Relaxed point defects in GaAl7N8 (Cm)

Each is one defect in a periodic cell, named by the atoms that it adds and removes. Nearby atoms may have rearranged, and its site needn't be the most stable one. Unless it was free, the lattice is the bulk crystal's, which may come from another functional.

One N vacancy (Al28Ga4N31, charge +3), loosely relaxed in r2SCAN:
63
Lattice="-5.009 -6.2308 -5.3956 5.009 -6.2308 5.3956 -5.0095 -6.2308 5.397" pbc="T T T"
Al -5.025 -7.787 -2.692
N -4.385 -9.338 -1.861
Al -7.515 -9.356 -1.811
Al -2.508 -9.35 -1.846
N -4.414 -6.24 -1.786
Al -2.502 -6.234 -1.8
Al -2.476 -3.11 -1.799
N -1.98 -12.451 0.001
N -6.963 -9.338 -0.008
Ga -4.967 -9.289 -0.049
N -1.927 -9.348 0.002
Al -5.01 -6.241 0.049
N -1.956 -6.23 -0.001
Ga -0.015 -6.181 0.006
N -1.897 -3.112 0.002
Al -0.001 -3.149 0.011
Al -6.884 -10.909 0.905
N -4.487 -10.935 0.92
Al -2.539 -10.895 0.908
N -4.386 -7.757 0.927
Al -2.512 -7.759 0.931
N 0.615 -7.819 0.925
Al -2.503 -4.667 0.908
N 0.623 -4.64 0.932
N 0.619 -1.576 0.928
N -6.904 -14.01 2.699
Al -5.011 -13.986 2.66
N -1.9 -14.027 2.704
N -6.885 -10.909 2.726
N -1.925 -10.899 2.698
Al -5.016 -7.813 2.678
N -1.901 -7.786 2.706
Al -0.014 -7.789 2.697
N -1.903 -4.668 2.702
Al -0.008 -4.671 2.697
Al -4.961 -10.903 2.77
Al -0.139 -10.902 3.084
Al 2.479 -6.221 3.547
N -4.417 -15.566 3.572
N -4.382 -12.474 3.573
Al -2.507 -12.5 3.614
N -4.415 -9.332 3.614
Al -2.53 -9.306 3.61
N 0.631 -9.339 3.553
N -4.379 -6.222 3.552
Al -2.472 -6.218 3.59
N 0.597 -6.236 3.57
Al -5.147 -15.244 5.197
Ga -5.143 -6.522 5.216
Al 0.054 -6.282 5.348
N -1.899 -12.466 5.4
N -1.954 -9.344 5.395
Ga -0.011 -9.34 5.436
N -1.874 -6.252 5.385
Al -2.497 -14.017 6.307
Al -2.498 -10.909 6.299
N 0.612 -10.934 6.319
Al -2.488 -7.782 6.303
N 0.63 -7.762 6.305
Al 2.501 -7.822 6.323
N -1.896 -14.016 8.098
N -1.896 -10.905 8.092
Al -0.013 -10.897 8.087

One N vacancy (Al28Ga4N31, charge -3), loosely relaxed in r2SCAN:
63
Lattice="-5.009 -6.2308 -5.3956 5.009 -6.2308 5.3956 -5.0095 -6.2308 5.397" pbc="T T T"
Al -5.019 -7.802 -2.723
N -4.504 -6.227 -1.907
N -4.373 -9.336 -1.839
Al -2.482 -9.298 -1.78
Al -2.485 -3.169 -1.776
Al -2.538 -6.32 -1.702
N -1.967 -12.471 0.019
N -6.961 -9.344 0.028
Ga -5.01 -9.341 0
N -1.902 -9.286 0.023
Al -0.003 -9.29 0.018
Ga -0.23 -6.26 0.048
Al -4.817 -6.224 -0.005
N -1.91 -3.218 0.033
Al 0.002 -3.177 0.01
Al -2.493 -7.447 0.818
Al -7.514 -10.917 0.906
N -4.405 -10.942 0.912
Al -2.512 -10.861 0.907
N 0.609 -10.861 0.895
N 0.696 -4.617 0.945
N 0.594 -1.604 0.887
N 0.707 -7.853 0.956
N -4.445 -7.807 0.958
Al -2.52 -4.911 0.986
N -6.902 -14.05 2.611
Al -5.008 -13.984 2.711
N -1.9 -14.036 2.697
N -6.913 -10.945 2.703
Al -5.006 -10.945 2.715
N -1.898 -10.886 2.685
Al -0.009 -10.888 2.671
Al -5.002 -7.801 2.712
N -1.883 -7.839 2.726
Al -0.004 -7.79 2.676
Al 0.003 -4.668 2.68
N -1.875 -4.584 2.807
N -4.295 -12.46 3.513
Al -2.477 -6.227 3.498
N -4.426 -15.55 3.614
Al -2.523 -15.545 3.634
Al -2.439 -12.456 3.609
N -4.43 -9.368 3.602
Al -2.522 -9.352 3.572
N 0.635 -9.352 3.557
N -4.39 -6.225 3.557
N 0.594 -6.231 3.598
Al 2.492 -6.234 3.609
N -1.811 -12.461 5.407
N -1.964 -9.354 5.365
Ga -0.018 -9.333 5.389
N -1.918 -6.233 5.366
Al -0.01 -6.23 5.388
Ga 5.001 -6.228 5.39
Al -2.447 -13.996 6.321
Al -2.455 -10.92 6.303
Al -2.517 -7.798 6.254
Al 2.501 -7.842 6.309
N 0.614 -7.746 6.304
N 0.545 -10.857 6.359
N -1.901 -10.906 8.141
Al -0.01 -10.88 8.119
N -1.89 -14.028 8.153

One N vacancy (Al28Ga4N31, charge +1), loosely relaxed in r2SCAN:
63
Lattice="-5.009 -6.2308 -5.3956 5.009 -6.2308 5.3956 -5.0095 -6.2308 5.397" pbc="T T T"
Al -5.01 -7.798 -2.694
Al -2.491 -9.35 -1.814
N -4.386 -9.346 -1.831
N -4.414 -6.24 -1.801
Al -2.51 -6.244 -1.801
Al -2.485 -3.107 -1.801
N -1.94 -12.441 0.007
Ga 0.03 -12.374 0.046
N -6.992 -9.354 -0.001
Ga -5.007 -9.34 0.001
N -1.903 -9.348 0.004
Al -5.008 -6.233 0.012
N -1.957 -6.233 -0.004
Ga -0.007 -6.219 -0.004
N -1.902 -3.113 -0.003
Al -7.373 -10.927 0.897
N -4.411 -10.935 0.922
Al -2.516 -10.899 0.903
N -4.401 -7.758 0.931
Al -2.507 -7.783 0.912
N 0.614 -7.836 0.923
Al -2.497 -4.668 0.903
N 0.614 -4.634 0.92
N 0.616 -1.56 0.925
N -6.902 -14.018 2.699
Al -5.003 -14.011 2.685
N -1.898 -14.026 2.703
N -6.925 -10.912 2.698
Al -5 -10.903 2.708
N -1.898 -10.901 2.692
Al -5.006 -7.778 2.72
N -1.899 -7.791 2.701
Al -0.002 -7.788 2.701
N -1.893 -4.67 2.7
Al 0.007 -4.674 2.701
Al -0.028 -10.921 2.776
N 0.627 -9.355 3.534
N -4.415 -15.579 3.586
Al -2.51 -15.581 3.578
N -4.387 -12.461 3.556
Al -2.493 -12.473 3.597
N -4.42 -9.346 3.596
Al -2.518 -9.337 3.593
N -4.381 -6.211 3.581
Al -2.487 -6.228 3.586
N 0.602 -6.236 3.594
Al 2.513 -6.226 3.591
Al -5.038 -15.509 5.338
N -1.905 -12.466 5.397
Al -5.007 -9.33 5.395
N -1.956 -9.348 5.389
Ga -0.004 -9.349 5.396
N -1.895 -6.244 5.391
Al 0.024 -6.24 5.388
Al -2.498 -14.013 6.31
Al -2.502 -10.908 6.298
N 0.616 -10.936 6.313
Al -2.501 -7.795 6.302
N 0.626 -7.758 6.305
Al 2.526 -7.787 6.298
N -1.895 -14.014 8.099
N -1.896 -10.906 8.092
Al -0.001 -10.907 8.088

One N vacancy (Al28Ga4N31, charge -1), loosely relaxed in r2SCAN:
63
Lattice="-5.009 -6.2308 -5.3956 5.009 -6.2308 5.3956 -5.0095 -6.2308 5.397" pbc="T T T"
Al -5.001 -7.757 -2.72
N -4.394 -9.338 -1.863
Al -2.497 -9.345 -1.807
N -4.398 -6.235 -1.776
Al -2.494 -6.23 -1.78
Al -2.476 -3.115 -1.777
N -6.936 -12.409 0.032
Al -5.007 -12.447 0.009
N -6.981 -9.375 0.008
Ga -5.017 -9.365 -0.012
N -1.936 -9.337 -0.005
Al -5.004 -6.233 0.013
N -1.95 -6.239 0.022
N -1.894 -3.116 0.024
N -4.377 -10.93 0.931
Al -2.47 -10.926 0.875
N 0.591 -7.899 0.897
N -4.404 -7.777 0.9
Al -2.504 -7.799 0.914
Al -2.503 -4.671 0.91
N 0.609 -4.63 0.908
N 0.581 -1.474 0.885
Al -7.554 -10.875 1.065
N -6.912 -14.009 2.706
Al -5.005 -14.009 2.715
N -1.887 -14.029 2.704
Al -4.944 -10.908 2.726
N -1.8 -10.897 2.665
Al 0.18 -10.864 2.668
Al -5.002 -7.811 2.68
N -1.884 -7.79 2.705
Al 0.005 -7.808 2.691
N -1.9 -4.667 2.701
Al -0.01 -4.665 2.684
N -6.798 -10.911 2.813
N -4.359 -6.276 3.459
N -4.403 -15.569 3.566
Al -2.513 -15.582 3.596
N -4.332 -12.467 3.568
Al -2.434 -12.456 3.583
N -4.372 -9.344 3.596
Al -2.469 -9.348 3.581
N 0.638 -9.303 3.629
Al 2.465 -6.25 3.572
Al -2.494 -6.227 3.605
N 0.56 -6.227 3.572
Ga -5.098 -18.43 5.292
Al -5.031 -15.759 5.363
Ga -5.006 -12.487 5.393
N -1.906 -12.468 5.406
Al -4.994 -9.292 5.391
N -1.979 -9.329 5.407
Ga -0.024 -9.333 5.428
N 2.93 -6.289 5.36
Al -2.523 -14.048 6.296
Al -2.508 -10.903 6.3
N 0.608 -10.932 6.317
Al 2.487 -7.805 6.307
Al -2.537 -7.737 6.298
N 0.584 -7.746 6.339
N -1.901 -14.031 8.085
N -1.909 -10.914 8.094
Al 0.003 -10.922 8.111

One N vacancy (Al28Ga4N31, charge +2, atomic moments summing to 0.4 μB), loosely relaxed in r2SCAN:
63
Lattice="-5.009 -6.2308 -5.3956 5.009 -6.2308 5.3956 -5.0095 -6.2308 5.397" pbc="T T T"
Al -5.019 -7.793 -2.694
Al -7.519 -9.354 -1.816
N -4.384 -9.341 -1.848
Al -2.497 -9.348 -1.832
N -4.418 -6.237 -1.797
Al -2.509 -6.239 -1.798
Al -2.483 -3.107 -1.797
Ga -0.056 -0.082 -0.055
N -1.977 -12.447 0.003
N -6.971 -9.337 -0.009
Ga -4.978 -9.303 -0.028
N -1.927 -9.347 0.002
N -1.958 -6.23 -0.002
Ga -0.012 -6.208 0
N -1.901 -3.113 0.001
Al -0.001 -3.12 0.003
Al -7.039 -10.915 0.901
N -4.47 -10.935 0.921
Al -2.538 -10.897 0.904
Al -2.509 -7.769 0.921
N 0.613 -7.832 0.923
N -4.394 -7.75 0.929
Al -2.5 -4.667 0.906
N 0.616 -4.637 0.924
N 0.615 -1.567 0.927
N -6.905 -14.011 2.699
Al -5.01 -14 2.679
N -1.9 -14.026 2.704
N -6.9 -10.909 2.722
N -1.923 -10.899 2.694
Al -5.014 -7.793 2.703
N -1.901 -7.788 2.703
Al -0.009 -7.789 2.697
N -1.897 -4.668 2.702
Al 0 -4.673 2.698
Al -4.974 -10.902 2.75
Al -0.082 -10.911 2.893
N 0.626 -9.349 3.542
N -4.418 -15.575 3.584
N -4.383 -12.469 3.565
Al -2.5 -12.485 3.608
N -4.415 -9.336 3.605
Al -2.523 -9.321 3.604
N -4.382 -6.216 3.567
Al -2.481 -6.222 3.586
N 0.6 -6.238 3.58
Al 2.496 -6.226 3.566
Al -5.09 -15.41 5.287
N -1.905 -12.465 5.399
Al -0.003 -12.459 5.422
N -1.957 -9.345 5.394
Ga -0.011 -9.35 5.413
N -1.88 -6.256 5.384
Al 0.046 -6.271 5.364
Al -2.5 -14.013 6.309
Al -2.502 -10.907 6.299
N 0.615 -10.934 6.316
Al -2.496 -7.79 6.305
N 0.627 -7.766 6.308
Al 2.512 -7.807 6.311
N -1.898 -14.018 8.097
N -1.896 -10.905 8.093
Al -0.007 -10.902 8.084

One N vacancy (Al28Ga4N31, charge -2, atomic moments summing to 0.4 μB), loosely relaxed in r2SCAN:
63
Lattice="-5.009 -6.2308 -5.3956 5.009 -6.2308 5.3956 -5.0095 -6.2308 5.397" pbc="T T T"
Al -5.024 -7.805 -2.716
N -4.506 -6.229 -1.889
N -4.381 -9.342 -1.837
Al -2.486 -9.311 -1.783
Al -2.489 -3.153 -1.78
Al -2.571 -6.291 -1.696
N -1.964 -12.466 0.014
N -6.955 -9.362 0.011
Ga -5.007 -9.346 0.004
N -1.896 -9.303 0.015
Al 0.011 -9.305 0.018
Ga -0.157 -6.258 0.041
Al -4.868 -6.222 -0.006
N -1.904 -3.182 0.022
Al -2.496 -7.549 0.79
Al -7.512 -10.92 0.921
N -4.403 -10.941 0.924
Al -2.51 -10.87 0.911
N 0.612 -10.869 0.906
Al -2.537 -4.837 0.903
N 0.689 -4.622 0.944
N 0.601 -1.6 0.9
N 0.711 -7.857 0.955
N -4.435 -7.793 0.951
N -6.905 -14.023 2.661
Al -5.004 -13.994 2.716
N -1.904 -14.039 2.701
N -6.915 -10.951 2.729
Al -5.004 -10.937 2.724
N -1.904 -10.883 2.694
Al -0.015 -10.887 2.678
Al -5.003 -7.798 2.714
N -1.891 -7.792 2.678
Al 0.007 -7.788 2.677
Al 0.009 -4.671 2.682
N -1.888 -4.64 2.733
N -4.321 -12.464 3.543
N -4.417 -15.561 3.612
Al -2.515 -15.575 3.607
Al -2.452 -12.459 3.615
N -4.421 -9.359 3.601
Al -2.517 -9.329 3.563
N 0.626 -9.348 3.56
N -4.384 -6.227 3.561
Al -2.48 -6.228 3.55
N 0.594 -6.231 3.6
Al 2.495 -6.234 3.602
N -1.827 -12.46 5.408
Al -4.999 -9.394 5.407
N -1.961 -9.336 5.367
Ga -0.016 -9.331 5.394
N -1.91 -6.232 5.383
Al 0 -6.229 5.395
Ga 5.001 -6.231 5.394
Al -2.444 -14.009 6.311
Al -2.459 -10.913 6.299
Al -2.512 -7.789 6.283
Al 2.501 -7.826 6.311
N 0.613 -7.748 6.314
N 0.547 -10.872 6.357
N -1.888 -14.028 8.139
N -1.902 -10.902 8.132
Al -0.011 -10.886 8.122

One N vacancy (Al28Ga4N31, charge -4, atomic moments summing to 0.4 μB), loosely relaxed in r2SCAN:
63
Lattice="-5.009 -6.2308 -5.3956 5.009 -6.2308 5.3956 -5.0095 -6.2308 5.397" pbc="T T T"
Al -5.002 -7.798 -2.716
N -4.49 -6.228 -1.896
N -4.375 -9.341 -1.833
Al -2.479 -9.284 -1.765
Al -2.48 -3.177 -1.766
Al -2.493 -6.27 -1.606
N -1.967 -12.466 0.02
Ga -5.018 -9.352 0.002
N -1.905 -9.363 0.035
N -6.968 -9.339 0.003
Al -0.013 -9.288 0.018
Al -4.788 -6.235 0.003
Ga -0.363 -6.23 0.028
Al -0.008 -3.174 0.019
N -1.907 -3.117 0.036
Al -2.496 -7.527 0.81
N -4.408 -10.951 0.914
Al -7.517 -10.909 0.886
Al -2.516 -10.888 0.92
N 0.609 -10.864 0.892
Al -2.479 -4.919 0.865
N 0.605 -1.595 0.89
N 0.7 -7.858 0.956
N -4.462 -7.831 0.973
N 0.715 -4.589 0.962
N -6.904 -14.035 2.616
Al -5.018 -13.976 2.722
N -1.887 -14.029 2.701
N -6.909 -10.915 2.652
Al -5.018 -10.949 2.724
N -1.887 -10.894 2.695
Al 0.007 -10.893 2.678
N -1.89 -7.857 2.744
Al -5.014 -7.811 2.722
Al -0.009 -7.788 2.667
Al -0.004 -4.669 2.668
N -1.887 -4.593 2.771
N -4.276 -12.461 3.49
Al -2.477 -6.23 3.479
N -4.426 -15.55 3.611
Al -2.523 -15.549 3.609
Al -2.434 -12.459 3.621
N -4.428 -9.372 3.61
Al -2.522 -9.367 3.588
N 0.635 -9.349 3.558
N -4.392 -6.23 3.554
N 0.591 -6.23 3.598
Al 2.491 -6.23 3.611
N -1.805 -12.461 5.416
N -1.953 -9.354 5.374
Ga -0.006 -9.34 5.394
N -1.92 -6.232 5.351
Al -0.015 -6.233 5.388
Ga 5.001 -6.229 5.391
Al -2.461 -13.998 6.317
Al -2.452 -10.918 6.313
Al -2.51 -7.793 6.262
Al 2.497 -7.813 6.318
N 0.607 -7.744 6.308
N 0.558 -10.864 6.362
N -1.899 -14.022 8.149
N -1.894 -10.903 8.146
Al -0.002 -10.88 8.115

One Ga vacancy (Al28Ga3N32, charge -3), relaxed in r2SCAN:
63
Lattice="-5.009 -6.2308 -5.3956 5.009 -6.2308 5.3956 -5.0095 -6.2308 5.397" pbc="T T T"
Al -4.989 -7.788 -2.734
N -4.383 -9.358 -1.816
Al -2.491 -9.344 -1.804
N -4.419 -6.23 -1.785
Al -2.521 -6.23 -1.807
Al -2.49 -3.115 -1.804
Ga -5.019 -9.358 0.002
N -6.962 -9.345 -0.012
N -1.902 -9.335 -0.002
Al -4.998 -6.23 0.012
N -1.967 -6.23 0.003
Ga -0.009 -6.23 -0.009
N -1.901 -3.125 -0.002
Al -7.567 -10.926 0.894
N -4.398 -10.908 0.946
Al -2.464 -10.932 0.885
N -4.403 -7.774 0.902
Al -2.513 -7.799 0.912
N 0.61 -7.8 0.898
Al -2.514 -4.662 0.911
N 0.609 -4.661 0.898
N 0.659 -10.747 0.999
N 0.66 -1.712 0.998
N -6.896 -14.007 2.715
Al -5.006 -14.025 2.701
N -1.895 -14.024 2.712
N -6.896 -10.915 2.715
Al -5.006 -10.896 2.702
N -1.896 -10.897 2.713
Al 0.019 -10.902 2.662
N -1.88 -7.805 2.693
Al 0.012 -7.794 2.685
Al -4.99 -7.749 2.725
N -1.88 -4.654 2.692
Al 0.011 -4.665 2.685
N -4.324 -6.229 3.397
N 0.584 -6.229 3.548
N -4.415 -15.572 3.593
Al -2.512 -15.578 3.588
N -4.378 -12.461 3.553
Al -2.477 -12.461 3.586
N -4.414 -9.349 3.593
Al -2.512 -9.343 3.589
N 0.627 -9.332 3.578
Al -2.53 -6.229 3.607
Al 2.525 -6.23 3.615
Al -4.99 -15.624 5.413
N -1.903 -12.46 5.4
Al -4.989 -9.297 5.413
N -1.953 -9.344 5.384
Ga -0.01 -9.333 5.397
N -1.854 -6.229 5.395
Al 0.093 -6.23 5.395
N 2.829 -6.23 5.383
Al -2.508 -14.028 6.298
Al -2.509 -10.892 6.299
N 0.605 -10.916 6.297
Al -2.557 -7.763 6.29
N 0.612 -7.783 6.341
Al 2.546 -7.759 6.28
N -1.899 -14.025 8.083
N -1.899 -10.896 8.083
Al 0.019 -10.941 8.121

One Ga vacancy (Al28Ga3N32, charge -2, atomic moments summing to 0.7 μB), loosely relaxed in r2SCAN:
63
Lattice="-5.009 -6.2308 -5.3956 5.009 -6.2308 5.3956 -5.0095 -6.2308 5.397" pbc="T T T"
Al -5.006 -7.781 -2.701
N -4.38 -9.353 -1.828
Al -2.487 -9.346 -1.805
N -4.416 -6.23 -1.783
Al -2.515 -6.229 -1.803
Al -2.487 -3.112 -1.805
Ga -5.018 -9.354 -0.001
N -6.966 -9.349 -0.011
N -1.905 -9.34 0
Al -5 -6.23 0.016
N -1.963 -6.23 0.004
Ga -0.009 -6.23 -0.008
N -1.905 -3.12 0
Al -7.53 -10.931 0.892
N -4.399 -10.915 0.936
Al -2.475 -10.925 0.891
N -4.403 -7.774 0.902
Al -2.512 -7.795 0.912
N 0.613 -7.816 0.903
Al -2.512 -4.664 0.912
N 0.613 -4.644 0.903
N 0.662 -10.754 1.006
N 0.663 -1.706 1.006
N -6.901 -14.008 2.709
Al -5.006 -14.022 2.7
N -1.9 -14.024 2.71
N -6.901 -10.913 2.709
Al -5.006 -10.899 2.699
N -1.9 -10.898 2.711
Al 0.003 -10.909 2.695
N -1.88 -7.802 2.694
Al 0.011 -7.79 2.691
Al -4.993 -7.749 2.72
N -1.88 -4.657 2.694
Al 0.011 -4.669 2.691
N -4.336 -6.23 3.418
N -4.417 -15.575 3.587
Al -2.514 -15.582 3.587
N -4.383 -12.46 3.555
Al -2.486 -12.461 3.589
N -4.417 -9.347 3.587
Al -2.515 -9.339 3.586
N 0.628 -9.337 3.568
Al -2.532 -6.229 3.599
N 0.599 -6.229 3.558
Al 2.54 -6.23 3.61
Al -5.007 -15.614 5.388
N -1.904 -12.461 5.397
Al -5.007 -9.307 5.388
N -1.957 -9.342 5.385
Ga -0.009 -9.337 5.394
N -1.859 -6.23 5.387
Al 0.075 -6.23 5.388
N 2.869 -6.23 5.39
Al -2.503 -14.026 6.298
Al -2.503 -10.896 6.298
N 0.606 -10.916 6.298
Al -2.521 -7.76 6.288
N 0.61 -7.776 6.332
Al 2.533 -7.766 6.286
N -1.898 -14.025 8.082
N -1.898 -10.895 8.082
Al 0.016 -10.941 8.115

One Al vacancy (Al27Ga4N32, charge -3), relaxed in r2SCAN:
63
Lattice="-5.009 -6.2308 -5.3956 5.009 -6.2308 5.3956 -5.0095 -6.2308 5.397" pbc="T T T"
Al -5.009 -7.789 -2.697
N -4.376 -9.351 -1.857
Al -7.509 -9.341 -1.79
Al -2.494 -9.335 -1.807
N -4.423 -6.238 -1.789
Al -2.501 -6.197 -1.82
Al -2.474 -3.144 -1.817
N -6.926 -9.182 -0.108
Al -5.042 -12.451 0.004
Ga -9.98 -12.434 0.013
Ga -5.086 -9.379 0.009
N -1.918 -9.315 -0.03
N -1.973 -6.252 0.022
Al -5.011 -6.244 0.007
Ga -0.025 -6.236 -0.014
N -1.909 -3.09 0.027
Al -0.007 -3.108 -0.007
N -4.352 -10.938 0.926
Al -2.415 -10.897 0.909
N 0.323 -10.866 0.926
N -4.397 -7.76 0.929
Al -2.518 -7.807 0.897
N 0.613 -7.808 0.92
Al -2.498 -4.667 0.89
N 0.601 -4.641 0.913
N 0.618 -1.598 0.922
N -6.906 -14.015 2.7
Al -5.008 -14.011 2.698
N -1.892 -14.002 2.669
Al -5.038 -10.907 2.697
Al 0.012 -10.9 2.686
Al -5.005 -7.79 2.7
N -1.897 -7.814 2.665
Al -0.004 -7.788 2.697
N -1.898 -4.669 2.68
Al -0.004 -4.669 2.699
N -1.919 -10.898 2.754
N -6.826 -10.907 2.928
N -4.379 -6.232 3.541
N -4.419 -15.572 3.577
N -4.363 -12.479 3.565
Al -2.479 -12.469 3.613
N -4.397 -9.326 3.604
Al -2.507 -9.337 3.61
N 0.622 -9.334 3.567
Al -2.469 -6.237 3.615
N 0.609 -6.221 3.571
Al 2.499 -6.236 3.587
N -1.823 -6.42 5.277
Al -4.981 -15.593 5.404
N -1.904 -12.435 5.422
N -1.963 -9.373 5.418
Ga -0.015 -9.33 5.396
N 3.041 -6.25 5.366
Al -2.494 -14.048 6.288
Al -2.512 -10.909 6.309
N 0.614 -10.935 6.313
N 0.625 -7.76 6.327
Al 2.505 -7.773 6.294
Al -2.488 -7.748 6.28
N -1.894 -14.011 8.098
N -1.891 -10.905 8.097
Al 0.012 -10.905 8.1

One Al vacancy (Al27Ga4N32, charge -2, atomic moments summing to 0.7 μB), loosely relaxed in r2SCAN:
63
Lattice="-5.009 -6.2308 -5.3956 5.009 -6.2308 5.3956 -5.0095 -6.2308 5.397" pbc="T T T"
Al -5.003 -7.791 -2.696
N -4.387 -9.353 -1.843
Al -2.496 -9.341 -1.807
N -4.423 -6.239 -1.79
Al -2.504 -6.205 -1.818
Al -2.479 -3.138 -1.805
N -6.938 -9.174 -0.117
Al -5.035 -12.459 0.003
Ga -9.965 -12.442 0.003
Ga -5.062 -9.391 0.014
N -1.918 -9.329 -0.022
N -1.975 -6.253 0.018
Al -5.008 -6.24 0.005
Ga -0.027 -6.227 -0.016
N -1.902 -3.092 0.029
N -4.37 -10.944 0.928
Al -2.453 -10.896 0.909
N 0.382 -10.844 0.92
N -4.409 -7.77 0.921
Al -2.52 -7.807 0.896
N 0.604 -7.801 0.923
Al -2.497 -4.67 0.889
N 0.604 -4.641 0.915
N 0.621 -1.593 0.923
N -6.909 -14.019 2.703
Al -5.012 -14.007 2.694
N -1.888 -14.01 2.687
Al -5.047 -10.911 2.699
N -1.897 -10.9 2.73
Al 0.032 -10.893 2.705
Al -5.004 -7.794 2.702
N -1.901 -7.814 2.665
Al -0.007 -7.784 2.704
N -1.898 -4.673 2.682
Al -0.001 -4.675 2.699
N -6.849 -10.907 2.91
N -4.379 -6.23 3.539
N -4.425 -15.571 3.575
Al -2.521 -15.582 3.569
N -4.365 -12.473 3.562
Al -2.48 -12.463 3.605
N -4.398 -9.336 3.6
Al -2.504 -9.342 3.602
N 0.623 -9.328 3.572
Al -2.473 -6.24 3.605
N 0.615 -6.223 3.58
Al 2.505 -6.232 3.595
N -1.826 -6.41 5.281
Al -4.994 -15.562 5.39
N -1.903 -12.452 5.414
N -1.96 -9.374 5.41
Al -5.01 -9.34 5.39
Ga -0.012 -9.33 5.401
N 3.064 -6.237 5.383
Al -2.517 -14.025 6.317
Al -2.511 -10.912 6.308
N 0.615 -10.936 6.313
Al -2.487 -7.755 6.288
N 0.634 -7.758 6.327
Al 2.515 -7.775 6.3
N -1.894 -14.013 8.105
N -1.895 -10.907 8.097
Al 0.005 -10.905 8.094

One interstitial N atom (Al28Ga4N33, charge +1, atomic moments summing to 1.4 μB), loosely relaxed in r2SCAN:
65
Lattice="-5.009 -6.2308 -5.3956 5.009 -6.2308 5.3956 -5.0095 -6.2308 5.397" pbc="T T T"
Al -4.994 -7.785 -2.705
Al -2.505 -6.23 -1.875
N -4.342 -9.323 -1.848
Al -2.436 -9.311 -1.788
N -4.404 -6.212 -1.829
N -1.931 -6.251 -0.097
N -1.873 -3.065 -0.074
Al -4.984 -12.44 -0.008
N -1.954 -12.44 0.017
Ga -0.023 -12.443 0.027
Ga -4.999 -9.322 -0.017
N -1.902 -9.325 0.018
Al -0.016 -9.315 0.03
Al -4.979 -6.225 -0.026
N -6.896 -12.475 0.064
N -6.954 -9.277 0.07
Al -2.522 -4.657 0.602
N 0.744 -4.618 0.802
Al -7.498 -10.879 0.907
N -4.397 -10.909 0.901
Al -2.508 -10.877 0.901
N 0.629 -10.849 0.904
Al -2.494 -7.76 0.891
N 0.618 -7.776 0.914
N -4.377 -7.731 0.904
N 0.622 -1.581 0.911
N -1.486 -4.718 2.176
Al 0.367 -4.657 2.609
N -6.894 -14.01 2.683
Al -5.014 -13.973 2.671
N -1.89 -14.012 2.701
N -6.894 -10.884 2.692
Al -4.994 -10.882 2.679
N -1.874 -10.873 2.679
Al 0.021 -10.877 2.683
Al -5.01 -7.782 2.669
N -1.894 -7.75 2.7
Al 0.013 -7.747 2.693
N -2.233 -4.622 3.233
N -4.355 -12.438 3.52
N 0.639 -9.316 3.531
Al 2.531 -9.302 3.532
N -4.479 -15.515 3.614
Al -2.464 -12.414 3.57
N -4.391 -9.321 3.557
Al -2.492 -9.34 3.564
N -4.441 -6.241 3.572
N 0.642 -6.209 3.591
Al 2.553 -6.222 3.609
Al -2.632 -15.337 3.765
Al -2.603 -6.4 3.762
Ga -4.98 -12.436 5.349
N -1.861 -12.448 5.367
Al -4.966 -9.323 5.352
N -1.913 -9.31 5.358
Ga 0.022 -9.302 5.366
Al -2.406 -10.881 6.237
Al -2.495 -13.947 6.329
N 0.648 -10.912 6.304
Al -2.492 -7.804 6.32
Al 2.517 -7.782 6.292
N 0.635 -7.738 6.303
N -1.882 -13.975 8.087
N -1.896 -10.885 8.079
Al 0.029 -10.881 8.1

One interstitial N atom (Al28Ga4N33, charge +3), loosely relaxed in r2SCAN:
65
Lattice="-5.009 -6.2308 -5.3956 5.009 -6.2308 5.3956 -5.0095 -6.2308 5.397" pbc="T T T"
Al -5.012 -7.819 -2.73
Al -2.626 -6.237 -2.238
N -4.374 -9.347 -1.862
Al -2.491 -9.352 -1.811
N -4.421 -6.233 -1.823
Al -2.49 -3.118 -1.811
N -1.714 -6.239 -0.459
Ga -5.015 -9.386 -0.052
N -1.895 -9.359 -0.005
N -6.941 -9.33 -0.012
N -1.893 -3.109 -0.004
N -2.279 -6.228 0.543
Al -7.501 -10.887 0.837
Al -2.484 -10.953 0.873
N -4.373 -10.933 0.895
N 0.634 -10.871 0.9
N -4.42 -7.768 0.911
N 0.644 -7.831 0.909
N 0.641 -4.639 0.913
N 0.631 -1.598 0.903
Al -2.641 -8.152 1.124
Al -2.646 -4.309 1.129
N -6.887 -14.043 2.649
Al -4.978 -14.037 2.661
N -1.886 -14.033 2.67
N -6.886 -10.889 2.651
Al -4.979 -10.895 2.662
N -1.883 -10.891 2.669
Al 0.001 -10.879 2.662
Al -5.026 -7.779 2.733
N -1.879 -7.822 2.744
Al 0.031 -7.788 2.695
Al 0.028 -4.683 2.699
N -1.882 -4.646 2.745
N -4.323 -12.466 3.486
Al -2.414 -12.461 3.524
N 0.637 -9.352 3.533
N -4.37 -6.234 3.548
N -4.411 -15.578 3.583
Al -2.513 -15.53 3.626
N -4.41 -9.353 3.581
Al -2.513 -9.399 3.63
Al -2.49 -6.235 3.609
N 0.597 -6.236 3.578
Al 2.498 -6.234 3.582
Ga -4.474 -12.465 5.348
Ga -0.002 -9.315 5.342
Al -4.992 -15.584 5.384
N -1.939 -12.466 5.382
Al -0.024 -12.466 5.376
N -1.928 -9.367 5.386
Al -4.99 -9.348 5.381
Ga -4.995 -6.235 5.386
N -1.89 -6.233 5.391
Al 0.016 -6.232 5.377
N 3.079 -6.237 5.365
Al -2.495 -7.811 6.229
Al -2.446 -14.049 6.331
Al -2.45 -10.882 6.327
N 0.587 -10.932 6.307
N 0.632 -7.764 6.288
Al 2.52 -7.751 6.268
N -1.892 -14.022 8.108
N -1.893 -10.906 8.105
Al -0.019 -10.921 8.13
